Relaxed surfaces of Sc2GeSe4 (Fd-3m)

Miller indices refer to the conventional cell with roughly a = 11.4 Å. A slab's termination, or an adsorbate's site, needn't be the most stable one. Unless it was free, the lattice is the bulk crystal's, which may come from another functional.

A (111) slab with N added as an adsorbate (8 Ge, 1 N, 16 Sc and 32 Se atoms), relaxed in RPBE with the first 39 atoms held:
57
Lattice="8.1322 0 0 0 14.0853 0 0 0 28.1798" pbc="T T F"
Ge 6.099 3.746 6.906
Ge 2.033 10.359 6.898
Sc 2.033 1.285 7.072
Se 4.071 9.307 7.889
Se 8.128 9.307 7.889
Se 6.099 5.89 7.988
Se 2.033 13.034 7.954
Se 6.099 12.961 8.002
Se 0.03 2.403 8.101
Se 4.037 2.403 8.101
Se 2.033 5.829 8.077
Sc 6.099 10.556 9.281
Sc 0.075 7.074 9.437
Sc 3.991 7.074 9.437
Sc 4.207 13.955 9.601
Sc 7.992 13.955 9.601
Sc 2.033 3.764 9.729
Se 6.099 8.246 10.785
Se 2.033 1.163 10.919
Se 2.033 8.093 11.138
Se 4.248 11.726 11.058
Se 7.951 11.726 11.058
Se 6.099 0.934 11.176
Se 0.141 4.904 11.236
Se 3.925 4.904 11.236
Ge 6.099 3.552 12.116
Ge 2.033 10.561 12.111
Sc 6.099 12.771 12.787
Sc 2.033 6.01 12.893
Ge 2.033 1.143 13.564
Ge 6.099 8.219 13.568
Se 4.207 13.876 14.444
Se 7.991 13.876 14.444
Se 2.033 3.761 14.504
Se 6.099 10.688 14.541
Se 0.181 7.054 14.622
Se 3.885 7.054 14.622
Se 6.099 3.532 14.761
Se 2.033 10.535 14.895
Sc 6.134 0.912 15.992
Sc 0.14 4.816 16.122
Sc 3.954 4.805 16.236
Sc 4.121 11.676 16.265
Sc 8.076 11.655 16.259
Sc 2.048 8.237 16.413
Se 7.968 2.351 17.576
Se 6.116 12.871 17.601
N 4.262 3.385 17.662
Se 1.958 5.901 17.701
Se 6.195 5.93 17.677
Se 1.981 12.777 17.743
Se 0.022 9.459 17.8
Se 4.059 9.47 17.793
Se 4.215 1.551 18.034
Sc 5.902 3.588 18.679
Ge 6.118 8.405 18.811
Ge 1.76 0.817 18.856

A (111) slab with N added as an adsorbate (8 Ge, 1 N, 16 Sc and 32 Se atoms), relaxed in RPBE with the first 39 atoms held:
57
Lattice="8.1322 0 0 0 14.0853 0 0 0 28.1798" pbc="T T F"
Ge 6.099 3.746 6.906
Ge 2.033 10.359 6.898
Sc 2.033 1.285 7.072
Se 4.071 9.307 7.889
Se 8.128 9.307 7.889
Se 6.099 5.89 7.988
Se 2.033 13.034 7.954
Se 6.099 12.961 8.002
Se 0.03 2.403 8.101
Se 4.037 2.403 8.101
Se 2.033 5.829 8.077
Sc 6.099 10.556 9.281
Sc 0.075 7.074 9.437
Sc 3.991 7.074 9.437
Sc 4.207 13.955 9.601
Sc 7.992 13.955 9.601
Sc 2.033 3.764 9.729
Se 6.099 8.246 10.785
Se 2.033 1.163 10.919
Se 2.033 8.093 11.138
Se 4.248 11.726 11.058
Se 7.951 11.726 11.058
Se 6.099 0.934 11.176
Se 0.141 4.904 11.236
Se 3.925 4.904 11.236
Ge 6.099 3.552 12.116
Ge 2.033 10.561 12.111
Sc 6.099 12.771 12.787
Sc 2.033 6.01 12.893
Ge 2.033 1.143 13.564
Ge 6.099 8.219 13.568
Se 4.207 13.876 14.444
Se 7.991 13.876 14.444
Se 2.033 3.761 14.504
Se 6.099 10.688 14.541
Se 0.181 7.054 14.622
Se 3.885 7.054 14.622
Se 6.099 3.532 14.761
Se 2.033 10.535 14.895
Sc 6.1 0.974 15.905
Sc 0.338 4.887 16.294
Sc 3.732 4.886 16.3
Sc 4.118 11.698 16.266
Sc 8.081 11.697 16.267
Sc 2.035 8.179 16.424
N 2.035 6.098 16.811
Se 4.117 2.211 17.533
Se 8.081 2.22 17.537
Se 6.099 12.934 17.561
Se 6.106 5.741 17.744
Se 2.035 12.861 17.719
Se 0.012 9.451 17.815
Se 4.054 9.452 17.816
Se 2.04 5.128 18.466
Sc 6.097 3.372 18.561
Ge 2.037 0.956 18.754
Ge 6.102 8.409 18.812

A (111) slab with N added as an adsorbate (8 Ge, 1 N, 16 Sc and 32 Se atoms, net moment 0.1 μB), relaxed in RPBE with the first 39 atoms held:
57
Lattice="8.1322 0 0 0 14.0853 0 0 0 28.1798" pbc="T T F"
Ge 6.099 3.746 6.906
Ge 2.033 10.359 6.898
Sc 2.033 1.285 7.072
Se 4.071 9.307 7.889
Se 8.128 9.307 7.889
Se 6.099 5.89 7.988
Se 2.033 13.034 7.954
Se 6.099 12.961 8.002
Se 0.03 2.403 8.101
Se 4.037 2.403 8.101
Se 2.033 5.829 8.077
Sc 6.099 10.556 9.281
Sc 0.075 7.074 9.437
Sc 3.991 7.074 9.437
Sc 4.207 13.955 9.601
Sc 7.992 13.955 9.601
Sc 2.033 3.764 9.729
Se 6.099 8.246 10.785
Se 2.033 1.163 10.919
Se 2.033 8.093 11.138
Se 4.248 11.726 11.058
Se 7.951 11.726 11.058
Se 6.099 0.934 11.176
Se 0.141 4.904 11.236
Se 3.925 4.904 11.236
Ge 6.099 3.552 12.116
Ge 2.033 10.561 12.111
Sc 6.099 12.771 12.787
Sc 2.033 6.01 12.893
Ge 2.033 1.143 13.564
Ge 6.099 8.219 13.568
Se 4.207 13.876 14.444
Se 7.991 13.876 14.444
Se 2.033 3.761 14.504
Se 6.099 10.688 14.541
Se 0.181 7.054 14.622
Se 3.885 7.054 14.622
Se 6.099 3.532 14.761
Se 2.033 10.535 14.895
Sc 6.004 1.042 15.952
Sc 0.14 4.889 16.149
Sc 4.033 4.704 16.241
Sc 0.008 11.719 16.299
Sc 2.077 8.23 16.435
Sc 3.933 11.734 16.387
Se 0.144 2.182 17.165
Se 6.133 12.981 17.626
Se 4.295 2.339 17.677
Se 2.079 5.823 17.695
Se 1.864 12.936 17.729
Se 6.206 5.651 17.794
Se 0.009 9.414 17.789
Se 4.061 9.461 17.817
Sc 6.452 3.164 18.731
Ge 6.141 8.312 18.755
N 7.879 1.716 19.003
Ge 8.128 13.942 19.392

A (111) slab with N added as an adsorbate (8 Ge, 1 N, 16 Sc and 32 Se atoms), relaxed in RPBE with the first 39 atoms held:
57
Lattice="8.1322 0 0 0 14.0853 0 0 0 28.1798" pbc="T T F"
Ge 6.099 3.746 6.906
Ge 2.033 10.359 6.898
Sc 2.033 1.285 7.072
Se 4.071 9.307 7.889
Se 8.128 9.307 7.889
Se 6.099 5.89 7.988
Se 2.033 13.034 7.954
Se 6.099 12.961 8.002
Se 0.03 2.403 8.101
Se 4.037 2.403 8.101
Se 2.033 5.829 8.077
Sc 6.099 10.556 9.281
Sc 0.075 7.074 9.437
Sc 3.991 7.074 9.437
Sc 4.207 13.955 9.601
Sc 7.992 13.955 9.601
Sc 2.033 3.764 9.729
Se 6.099 8.246 10.785
Se 2.033 1.163 10.919
Se 2.033 8.093 11.138
Se 4.248 11.726 11.058
Se 7.951 11.726 11.058
Se 6.099 0.934 11.176
Se 0.141 4.904 11.236
Se 3.925 4.904 11.236
Ge 6.099 3.552 12.116
Ge 2.033 10.561 12.111
Sc 6.099 12.771 12.787
Sc 2.033 6.01 12.893
Ge 2.033 1.143 13.564
Ge 6.099 8.219 13.568
Se 4.207 13.876 14.444
Se 7.991 13.876 14.444
Se 2.033 3.761 14.504
Se 6.099 10.688 14.541
Se 0.181 7.054 14.622
Se 3.885 7.054 14.622
Se 6.099 3.532 14.761
Se 2.033 10.535 14.895
Sc 6.085 1.062 15.855
Sc 0.131 4.841 16.143
Sc 3.96 4.83 16.135
Sc 8.013 11.598 16.339
Sc 2.049 8.245 16.356
Sc 4.262 11.735 16.45
N 6.196 11.809 17.423
Se 8.117 2.331 17.519
Se 4.099 2.324 17.589
Se 2.05 5.833 17.671
Se 1.913 12.924 17.689
Se 6.106 5.663 17.772
Se 0.157 9.422 17.848
Se 3.869 9.542 17.906
Se 5.636 13.56 18.017
Sc 6.125 3.373 18.677
Ge 1.975 0.963 18.757
Ge 6.122 10.33 18.774

A (111) slab with N added as an adsorbate (8 Ge, 1 N, 16 Sc and 32 Se atoms, net moment 0.6 μB), relaxed in RPBE with the first 39 atoms held:
57
Lattice="8.1322 0 0 0 14.0853 0 0 0 28.1798" pbc="T T F"
Ge 6.099 3.746 6.906
Ge 2.033 10.359 6.898
Sc 2.033 1.285 7.072
Se 4.071 9.307 7.889
Se 8.128 9.307 7.889
Se 6.099 5.89 7.988
Se 2.033 13.034 7.954
Se 6.099 12.961 8.002
Se 0.03 2.403 8.101
Se 4.037 2.403 8.101
Se 2.033 5.829 8.077
Sc 6.099 10.556 9.281
Sc 0.075 7.074 9.437
Sc 3.991 7.074 9.437
Sc 4.207 13.955 9.601
Sc 7.992 13.955 9.601
Sc 2.033 3.764 9.729
Se 6.099 8.246 10.785
Se 2.033 1.163 10.919
Se 2.033 8.093 11.138
Se 4.248 11.726 11.058
Se 7.951 11.726 11.058
Se 6.099 0.934 11.176
Se 0.141 4.904 11.236
Se 3.925 4.904 11.236
Ge 6.099 3.552 12.116
Ge 2.033 10.561 12.111
Sc 6.099 12.771 12.787
Sc 2.033 6.01 12.893
Ge 2.033 1.143 13.564
Ge 6.099 8.219 13.568
Se 4.207 13.876 14.444
Se 7.991 13.876 14.444
Se 2.033 3.761 14.504
Se 6.099 10.688 14.541
Se 0.181 7.054 14.622
Se 3.885 7.054 14.622
Se 6.099 3.532 14.761
Se 2.033 10.535 14.895
Sc 6.059 0.936 15.943
Sc 0.11 4.801 16.11
Sc 3.944 4.814 16.105
Sc 8.077 11.771 16.256
Sc 1.927 8.207 16.357
Sc 4.225 11.418 16.518
Se 4.1 2.313 17.571
Se 8.078 2.311 17.57
N 4.856 9.752 17.6
Se 2.043 12.989 17.63
Se 6.141 12.996 17.629
Se 6.086 5.707 17.739
Se 2.024 5.814 17.663
Se 0.024 9.538 17.76
Se 3.089 9.675 18.342
Sc 6.088 3.403 18.661
Ge 5.995 8.756 18.712
Ge 2.011 0.987 18.767

A (111) slab (8 Ge, 16 Sc and 32 Se atoms), relaxed in RPBE with the first 39 atoms held:
56
Lattice="8.1322 0 0 0 14.0853 0 0 0 28.1798" pbc="T T F"
Ge 6.099 3.746 6.906
Ge 2.033 10.359 6.898
Sc 2.033 1.285 7.072
Se 4.071 9.307 7.889
Se 8.128 9.307 7.889
Se 6.099 5.89 7.988
Se 2.033 13.034 7.954
Se 6.099 12.961 8.002
Se 0.03 2.403 8.101
Se 4.037 2.403 8.101
Se 2.033 5.829 8.077
Sc 6.099 10.556 9.281
Sc 0.075 7.074 9.437
Sc 3.991 7.074 9.437
Sc 4.207 13.955 9.601
Sc 7.992 13.955 9.601
Sc 2.033 3.764 9.729
Se 6.099 8.246 10.785
Se 2.033 1.163 10.919
Se 2.033 8.093 11.138
Se 4.248 11.726 11.058
Se 7.951 11.726 11.058
Se 6.099 0.934 11.176
Se 0.141 4.904 11.236
Se 3.925 4.904 11.236
Ge 6.099 3.552 12.116
Ge 2.033 10.561 12.111
Sc 6.099 12.771 12.787
Sc 2.033 6.01 12.893
Ge 2.033 1.143 13.564
Ge 6.099 8.219 13.568
Se 4.207 13.876 14.444
Se 7.991 13.876 14.444
Se 2.033 3.761 14.504
Se 6.099 10.688 14.541
Se 0.181 7.054 14.622
Se 3.885 7.054 14.622
Se 6.099 3.532 14.761
Se 2.033 10.535 14.895
Sc 6.101 0.928 15.948
Sc 0.141 4.829 16.076
Sc 3.923 4.826 16.081
Sc 4.146 11.702 16.243
Sc 8.054 11.702 16.242
Sc 2.035 8.228 16.401
Se 4.098 2.28 17.588
Se 8.107 2.29 17.565
Se 6.101 12.953 17.603
Se 6.099 5.737 17.722
Se 2.032 5.821 17.68
Se 2.033 12.881 17.685
Se 0.001 9.47 17.789
Se 4.064 9.474 17.794
Sc 6.106 3.401 18.602
Ge 2.027 0.935 18.771
Ge 6.1 8.419 18.782

A (111) slab (8 Ge, 16 Sc and 32 Se atoms), relaxed in r2SCAN+rVV10:
56
Lattice="7.9566 0 0 0 13.7812 0 0 0 27.893" pbc="T T F"
Ge 1.989 10.227 8.048
Ge 5.967 3.659 8.189
Sc 1.989 1.365 8.307
Se 0.028 9.155 9.031
Se 3.95 9.155 9.031
Se 5.967 5.772 9.244
Se 1.989 12.829 9.166
Se 5.967 12.776 9.155
Se 1.989 5.717 9.289
Se 0.017 2.415 9.429
Se 3.961 2.415 9.429
Sc 5.967 10.374 10.353
Sc 0.066 6.986 10.607
Sc 3.912 6.986 10.607
Sc 4.108 13.698 10.792
Sc 7.827 13.698 10.792
Sc 1.989 3.738 11.002
Se 5.967 8.159 11.886
Se 4.131 11.44 12.126
Se 7.803 11.44 12.126
Se 1.989 1.16 12.185
Se 1.989 8.039 12.299
Se 5.967 0.889 12.378
Se 0.115 4.913 12.435
Se 3.863 4.913 12.435
Ge 5.967 3.506 13.157
Ge 1.989 10.409 13.259
Sc 5.967 12.386 13.839
Sc 1.989 5.989 14.054
Ge 5.967 7.966 14.634
Ge 1.989 1.088 14.736
Se 1.989 3.704 15.515
Se 4.093 13.462 15.458
Se 7.842 13.462 15.458
Se 5.967 10.336 15.594
Se 5.967 3.434 15.708
Se 0.153 6.935 15.767
Se 3.825 6.935 15.767
Se 1.989 10.216 16.007
Sc 5.967 0.856 16.891
Sc 0.13 4.677 17.101
Sc 3.848 4.677 17.101
Sc 4.044 11.389 17.286
Sc 7.89 11.389 17.286
Sc 1.989 8.001 17.54
Se 3.996 2.178 18.464
Se 7.939 2.178 18.464
Se 1.989 12.603 18.649
Se 5.967 12.658 18.604
Se 5.967 5.546 18.727
Se 1.989 5.599 18.738
Se 4.007 9.22 18.862
Se 7.928 9.22 18.862
Sc 5.967 3.229 19.586
Ge 1.989 0.934 19.704
Ge 5.967 8.148 19.845

A (111) slab with H added as an adsorbate (8 Ge, 1 H, 16 Sc and 32 Se atoms), relaxed in r2SCAN+rVV10 with the first 29 atoms held:
57
Lattice="7.9566 0 0 0 13.7812 0 0 0 27.893" pbc="T T F"
Ge 1.989 10.227 6.798
Ge 5.967 3.659 6.939
Sc 1.989 1.365 7.057
Se 0.028 9.155 7.781
Se 3.95 9.155 7.781
Se 1.989 12.829 7.916
Se 5.967 12.776 7.905
Se 1.989 5.717 8.039
Se 5.967 5.772 7.994
Se 0.017 2.415 8.179
Se 3.961 2.415 8.179
Sc 5.967 10.374 9.103
Sc 0.066 6.986 9.357
Sc 3.912 6.986 9.357
Sc 4.108 13.698 9.542
Sc 7.827 13.698 9.542
Sc 1.989 3.738 9.752
Se 5.967 8.159 10.636
Se 1.989 1.16 10.935
Se 4.131 11.44 10.876
Se 7.803 11.44 10.876
Se 1.989 8.039 11.049
Se 5.967 0.889 11.128
Se 0.115 4.913 11.185
Se 3.863 4.913 11.185
Ge 5.967 3.506 11.907
Ge 1.989 10.409 12.009
Sc 5.967 12.386 12.589
Sc 1.989 5.989 12.804
Ge 5.967 8.008 13.386
Ge 1.988 1.105 13.486
Se 1.99 3.681 14.249
Se 4.109 13.536 14.185
Se 7.822 13.537 14.187
Se 5.967 10.375 14.317
Se 5.968 3.458 14.401
Se 0.131 6.918 14.448
Se 3.848 6.915 14.45
Se 1.99 10.258 14.602
Sc 5.964 0.939 15.708
Sc 0.101 4.66 15.873
Sc 3.879 4.657 15.878
Sc 4.024 11.447 16.015
Sc 7.911 11.447 16.016
Sc 1.99 8.012 16.207
Se 4.022 2.233 17.223
Se 7.915 2.232 17.219
Se 1.99 12.644 17.312
Se 5.967 12.666 17.325
Se 1.989 5.646 17.427
Se 5.968 5.583 17.41
Se 3.991 9.227 17.49
Se 7.946 9.228 17.49
Ge 1.988 1.022 18.412
Ge 5.967 8.122 18.5
Sc 5.974 3.288 18.615
H 5.993 3.182 20.419

A (111) slab with H added as an adsorbate (8 Ge, 1 H, 16 Sc and 32 Se atoms, net moment 1 μB), relaxed in r2SCAN+rVV10 with the first 29 atoms held:
57
Lattice="7.9566 0 0 0 13.7812 0 0 0 27.893" pbc="T T F"
Ge 1.989 10.227 6.798
Ge 5.967 3.659 6.939
Sc 1.989 1.365 7.057
Se 0.028 9.155 7.781
Se 3.95 9.155 7.781
Se 1.989 12.829 7.916
Se 5.967 12.776 7.905
Se 1.989 5.717 8.039
Se 5.967 5.772 7.994
Se 0.017 2.415 8.179
Se 3.961 2.415 8.179
Sc 5.967 10.374 9.103
Sc 0.066 6.986 9.357
Sc 3.912 6.986 9.357
Sc 4.108 13.698 9.542
Sc 7.827 13.698 9.542
Sc 1.989 3.738 9.752
Se 5.967 8.159 10.636
Se 1.989 1.16 10.935
Se 4.131 11.44 10.876
Se 7.803 11.44 10.876
Se 1.989 8.039 11.049
Se 5.967 0.889 11.128
Se 0.115 4.913 11.185
Se 3.863 4.913 11.185
Ge 5.967 3.506 11.907
Ge 1.989 10.409 12.009
Sc 5.967 12.386 12.589
Sc 1.989 5.989 12.804
Ge 5.968 7.983 13.377
Ge 1.99 1.087 13.49
Se 4.111 13.484 14.222
Se 7.824 13.485 14.222
Se 1.989 3.701 14.253
Se 5.968 10.342 14.376
Se 5.968 3.441 14.457
Se 0.145 6.93 14.509
Se 3.835 6.93 14.508
Se 1.989 10.23 14.772
Sc 5.968 0.898 15.696
Sc 0.126 4.645 15.851
Sc 3.854 4.645 15.851
Sc 4.035 11.433 16.038
Sc 7.9 11.433 16.038
Sc 1.99 7.965 16.23
Se 4.005 2.214 17.261
Se 7.93 2.215 17.262
Se 5.968 5.656 17.384
Se 1.989 12.623 17.393
Se 5.968 12.659 17.37
Se 1.99 5.603 17.475
Se 0.039 9.235 17.696
Se 3.94 9.235 17.696
Ge 5.968 8.084 18.137
Ge 1.99 0.981 18.48
Sc 5.967 3.323 18.451
H 5.967 7.886 19.663

A (111) slab with H added as an adsorbate (8 Ge, 1 H, 16 Sc and 32 Se atoms, net moment 1 μB), relaxed in r2SCAN+rVV10 with the first 29 atoms held:
57
Lattice="7.9566 0 0 0 13.7812 0 0 0 27.893" pbc="T T F"
Ge 1.989 10.227 6.798
Ge 5.967 3.659 6.939
Sc 1.989 1.365 7.057
Se 0.028 9.155 7.781
Se 3.95 9.155 7.781
Se 1.989 12.829 7.916
Se 5.967 12.776 7.905
Se 1.989 5.717 8.039
Se 5.967 5.772 7.994
Se 0.017 2.415 8.179
Se 3.961 2.415 8.179
Sc 5.967 10.374 9.103
Sc 0.066 6.986 9.357
Sc 3.912 6.986 9.357
Sc 4.108 13.698 9.542
Sc 7.827 13.698 9.542
Sc 1.989 3.738 9.752
Se 5.967 8.159 10.636
Se 1.989 1.16 10.935
Se 4.131 11.44 10.876
Se 7.803 11.44 10.876
Se 1.989 8.039 11.049
Se 5.967 0.889 11.128
Se 0.115 4.913 11.185
Se 3.863 4.913 11.185
Ge 5.967 3.506 11.907
Ge 1.989 10.409 12.009
Sc 5.967 12.386 12.589
Sc 1.989 5.989 12.804
Ge 6.019 8.01 13.369
Ge 2.026 1.118 13.491
Se 4.128 13.478 14.242
Se 7.826 13.556 14.194
Se 1.983 3.717 14.276
Se 6.008 10.364 14.392
Se 5.983 3.455 14.464
Se 0.168 6.939 14.533
Se 3.897 6.882 14.465
Se 2.014 10.227 14.774
Sc 5.96 0.943 15.717
Sc 3.886 4.616 15.878
Sc 0.119 4.655 15.901
Sc 7.954 11.567 15.969
Sc 4.055 11.429 16.07
Sc 2.131 7.919 16.166
Se 0.005 2.21 17.264
Se 3.979 2.192 17.262
Se 2.002 12.604 17.419
Se 6.008 12.666 17.374
Se 2.019 5.619 17.484
Se 5.95 5.664 17.463
Se 7.844 9.119 17.492
Se 3.972 9.174 17.636
Ge 1.985 0.996 18.506
Sc 5.966 3.296 18.464
Ge 5.8 7.988 18.708
H 0.508 9.561 18.747

A (111) slab with H added as an adsorbate (8 Ge, 1 H, 16 Sc and 32 Se atoms), relaxed in r2SCAN+rVV10 with the first 29 atoms held:
57
Lattice="7.9566 0 0 0 13.7812 0 0 0 27.893" pbc="T T F"
Ge 1.989 10.227 6.798
Ge 5.967 3.659 6.939
Sc 1.989 1.365 7.057
Se 0.028 9.155 7.781
Se 3.95 9.155 7.781
Se 1.989 12.829 7.916
Se 5.967 12.776 7.905
Se 1.989 5.717 8.039
Se 5.967 5.772 7.994
Se 0.017 2.415 8.179
Se 3.961 2.415 8.179
Sc 5.967 10.374 9.103
Sc 0.066 6.986 9.357
Sc 3.912 6.986 9.357
Sc 4.108 13.698 9.542
Sc 7.827 13.698 9.542
Sc 1.989 3.738 9.752
Se 5.967 8.159 10.636
Se 1.989 1.16 10.935
Se 4.131 11.44 10.876
Se 7.803 11.44 10.876
Se 1.989 8.039 11.049
Se 5.967 0.889 11.128
Se 0.115 4.913 11.185
Se 3.863 4.913 11.185
Ge 5.967 3.506 11.907
Ge 1.989 10.409 12.009
Sc 5.967 12.386 12.589
Sc 1.989 5.989 12.804
Ge 5.974 8.015 13.386
Ge 2.019 1.093 13.487
Se 1.93 3.675 14.245
Se 4.148 13.523 14.204
Se 7.868 13.542 14.174
Se 6.061 10.371 14.315
Se 5.909 3.468 14.376
Se 0.116 6.916 14.459
Se 3.833 6.9 14.468
Se 2.049 10.244 14.601
Sc 6.016 0.947 15.7
Sc 0.042 4.632 15.871
Sc 3.795 4.647 15.86
Sc 4.108 11.415 16.015
Sc 0.064 11.487 16.043
Sc 1.988 7.996 16.205
Se 3.978 2.205 17.187
Se 7.841 2.282 17.243
Se 2.123 12.537 17.346
Se 6.044 12.666 17.312
Se 1.934 5.637 17.435
Se 5.9 5.553 17.439
Se 0.024 9.242 17.517
Se 4.033 9.188 17.5
Sc 5.912 3.241 18.402
Ge 6.003 8.152 18.494
Ge 2.542 0.658 18.84
H 3.952 0.068 19.312

A (111) slab with H added as an adsorbate (8 Ge, 1 H, 16 Sc and 32 Se atoms, net moment 1 μB), relaxed in r2SCAN+rVV10 with the first 29 atoms held:
57
Lattice="7.9566 0 0 0 13.7812 0 0 0 27.893" pbc="T T F"
Ge 1.989 10.227 6.798
Ge 5.967 3.659 6.939
Sc 1.989 1.365 7.057
Se 0.028 9.155 7.781
Se 3.95 9.155 7.781
Se 1.989 12.829 7.916
Se 5.967 12.776 7.905
Se 1.989 5.717 8.039
Se 5.967 5.772 7.994
Se 0.017 2.415 8.179
Se 3.961 2.415 8.179
Sc 5.967 10.374 9.103
Sc 0.066 6.986 9.357
Sc 3.912 6.986 9.357
Sc 4.108 13.698 9.542
Sc 7.827 13.698 9.542
Sc 1.989 3.738 9.752
Se 5.967 8.159 10.636
Se 1.989 1.16 10.935
Se 4.131 11.44 10.876
Se 7.803 11.44 10.876
Se 1.989 8.039 11.049
Se 5.967 0.889 11.128
Se 0.115 4.913 11.185
Se 3.863 4.913 11.185
Ge 5.967 3.506 11.907
Ge 1.989 10.409 12.009
Sc 5.967 12.386 12.589
Sc 1.989 5.989 12.804
Ge 5.999 8.005 13.362
Ge 2.013 1.118 13.494
Se 4.111 13.474 14.236
Se 7.811 13.551 14.208
Se 1.98 3.719 14.281
Se 5.971 10.37 14.381
Se 5.973 3.46 14.465
Se 0.164 6.92 14.513
Se 3.88 6.896 14.482
Se 1.962 10.218 14.815
Sc 5.937 0.949 15.715
Sc 3.881 4.623 15.885
Sc 0.108 4.655 15.904
Sc 7.932 11.588 16.013
Sc 4.023 11.431 16.076
Sc 2.113 7.918 16.204
H 7.105 8.794 16.312
Se 3.964 2.198 17.262
Se 7.948 2.208 17.259
Se 1.987 12.629 17.423
Se 5.967 12.679 17.382
Se 2.006 5.611 17.494
Se 5.942 5.661 17.483
Se 7.818 9.125 17.559
Se 3.965 9.18 17.658
Ge 1.971 1.017 18.514
Sc 5.956 3.29 18.464
Ge 5.759 7.981 18.78

A (111) slab with H added as an adsorbate (8 Ge, 1 H, 16 Sc and 32 Se atoms, net moment 1 μB), relaxed in HSE06+D4 with the first 29 atoms held:
57
Lattice="7.9566 0 0 0 13.7812 0 0 0 27.893" pbc="T T F"
Ge 1.989 10.227 6.798
Ge 5.967 3.659 6.939
Sc 1.989 1.365 7.057
Se 0.028 9.155 7.781
Se 3.95 9.155 7.781
Se 1.989 12.829 7.916
Se 5.967 12.776 7.905
Se 1.989 5.717 8.039
Se 5.967 5.772 7.994
Se 0.017 2.415 8.179
Se 3.961 2.415 8.179
Sc 5.967 10.374 9.103
Sc 0.066 6.986 9.357
Sc 3.912 6.986 9.357
Sc 4.108 13.698 9.542
Sc 7.827 13.698 9.542
Sc 1.989 3.738 9.752
Se 5.967 8.159 10.636
Se 1.989 1.16 10.935
Se 4.131 11.44 10.876
Se 7.803 11.44 10.876
Se 1.989 8.039 11.049
Se 5.967 0.889 11.128
Se 0.115 4.913 11.185
Se 3.863 4.913 11.185
Ge 5.967 3.506 11.907
Ge 1.989 10.409 12.009
Sc 5.967 12.386 12.589
Sc 1.989 5.989 12.804
Ge 5.968 7.961 13.363
Ge 1.99 1.064 13.494
Se 1.989 3.708 14.216
Se 4.126 13.466 14.204
Se 7.81 13.466 14.203
Se 5.968 10.332 14.358
Se 5.968 3.443 14.458
Se 0.159 6.925 14.493
Se 3.821 6.925 14.492
Se 1.989 10.206 14.8
Sc 5.968 0.899 15.679
Sc 0.134 4.634 15.814
Sc 3.845 4.634 15.813
Sc 4.05 11.42 16.008
Sc 7.886 11.42 16.008
Sc 1.99 7.932 16.204
Se 4.004 2.217 17.195
Se 7.932 2.218 17.196
Se 5.968 5.697 17.304
Se 1.989 12.625 17.296
Se 5.968 12.652 17.341
Se 1.99 5.58 17.444
Se 0.009 9.187 17.644
Se 3.97 9.187 17.643
Ge 5.968 8.039 18.116
Ge 1.99 0.964 18.427
Sc 5.967 3.347 18.411
H 5.967 7.793 19.634

A (111) slab (8 Ge, 16 Sc and 32 Se atoms), relaxed in HSE06+D4 with the first 29 atoms held:
56
Lattice="7.9566 0 0 0 13.7812 0 0 0 27.893" pbc="T T F"
Ge 1.989 10.227 6.798
Ge 5.967 3.659 6.939
Sc 1.989 1.365 7.057
Se 0.028 9.155 7.781
Se 3.95 9.155 7.781
Se 1.989 12.829 7.916
Se 5.967 12.776 7.905
Se 1.989 5.717 8.039
Se 5.967 5.772 7.994
Se 0.017 2.415 8.179
Se 3.961 2.415 8.179
Sc 5.967 10.374 9.103
Sc 0.066 6.986 9.357
Sc 3.912 6.986 9.357
Sc 4.108 13.698 9.542
Sc 7.827 13.698 9.542
Sc 1.989 3.738 9.752
Se 5.967 8.159 10.636
Se 1.989 1.16 10.935
Se 4.131 11.44 10.876
Se 7.803 11.44 10.876
Se 1.989 8.039 11.049
Se 5.967 0.889 11.128
Se 0.115 4.913 11.185
Se 3.863 4.913 11.185
Ge 5.967 3.506 11.907
Ge 1.989 10.409 12.009
Sc 5.967 12.386 12.589
Sc 1.989 5.989 12.804
Ge 5.967 7.934 13.378
Ge 1.989 1.079 13.482
Se 1.989 3.715 14.237
Se 4.099 13.445 14.18
Se 7.836 13.445 14.18
Se 5.967 10.323 14.328
Se 5.967 3.431 14.455
Se 0.167 6.94 14.52
Se 3.811 6.94 14.52
Se 1.989 10.197 14.763
Sc 5.967 0.845 15.596
Sc 0.133 4.672 15.821
Sc 3.845 4.672 15.821
Sc 4.056 11.377 15.994
Sc 7.879 11.377 15.994
Sc 1.989 7.987 16.285
Se 3.995 2.165 17.142
Se 7.94 2.165 17.142
Se 1.989 12.596 17.321
Se 5.967 12.659 17.308
Se 5.967 5.511 17.431
Se 1.989 5.577 17.461
Se 4.003 9.233 17.584
Se 7.932 9.233 17.584
Sc 5.967 3.199 18.259
Ge 1.989 0.896 18.413
Ge 5.967 8.178 18.564

A (111) slab with H added as an adsorbate (8 Ge, 1 H, 16 Sc and 32 Se atoms, net moment 1 μB), relaxed in HSE06+D4 with the first 29 atoms held:
57
Lattice="7.9566 0 0 0 13.7812 0 0 0 27.893" pbc="T T F"
Ge 1.989 10.227 6.798
Ge 5.967 3.659 6.939
Sc 1.989 1.365 7.057
Se 0.028 9.155 7.781
Se 3.95 9.155 7.781
Se 1.989 12.829 7.916
Se 5.967 12.776 7.905
Se 1.989 5.717 8.039
Se 5.967 5.772 7.994
Se 0.017 2.415 8.179
Se 3.961 2.415 8.179
Sc 5.967 10.374 9.103
Sc 0.066 6.986 9.357
Sc 3.912 6.986 9.357
Sc 4.108 13.698 9.542
Sc 7.827 13.698 9.542
Sc 1.989 3.738 9.752
Se 5.967 8.159 10.636
Se 1.989 1.16 10.935
Se 4.131 11.44 10.876
Se 7.803 11.44 10.876
Se 1.989 8.039 11.049
Se 5.967 0.889 11.128
Se 0.115 4.913 11.185
Se 3.863 4.913 11.185
Ge 5.967 3.506 11.907
Ge 1.989 10.409 12.009
Sc 5.967 12.386 12.589
Sc 1.989 5.989 12.804
Ge 5.967 7.951 13.378
Ge 1.989 1.093 13.477
Se 1.989 3.641 14.234
Se 4.146 13.58 14.159
Se 7.789 13.58 14.159
Se 5.967 10.37 14.294
Se 5.967 3.471 14.424
Se 0.158 6.898 14.475
Se 3.82 6.898 14.476
Se 1.989 10.253 14.566
Sc 5.967 0.987 15.701
Sc 0.094 4.635 15.867
Sc 3.884 4.635 15.867
Sc 4.054 11.459 15.949
Sc 7.881 11.459 15.949
Sc 1.989 7.978 16.189
Se 4.023 2.228 17.211
Se 7.912 2.228 17.211
Se 1.989 12.643 17.197
Se 5.967 12.68 17.279
Se 1.989 5.622 17.405
Se 5.967 5.553 17.377
Se 3.98 9.264 17.431
Se 7.954 9.263 17.431
Ge 1.989 0.965 18.379
Ge 5.967 8.172 18.427
Sc 5.968 3.279 18.607
H 5.968 3.182 20.405
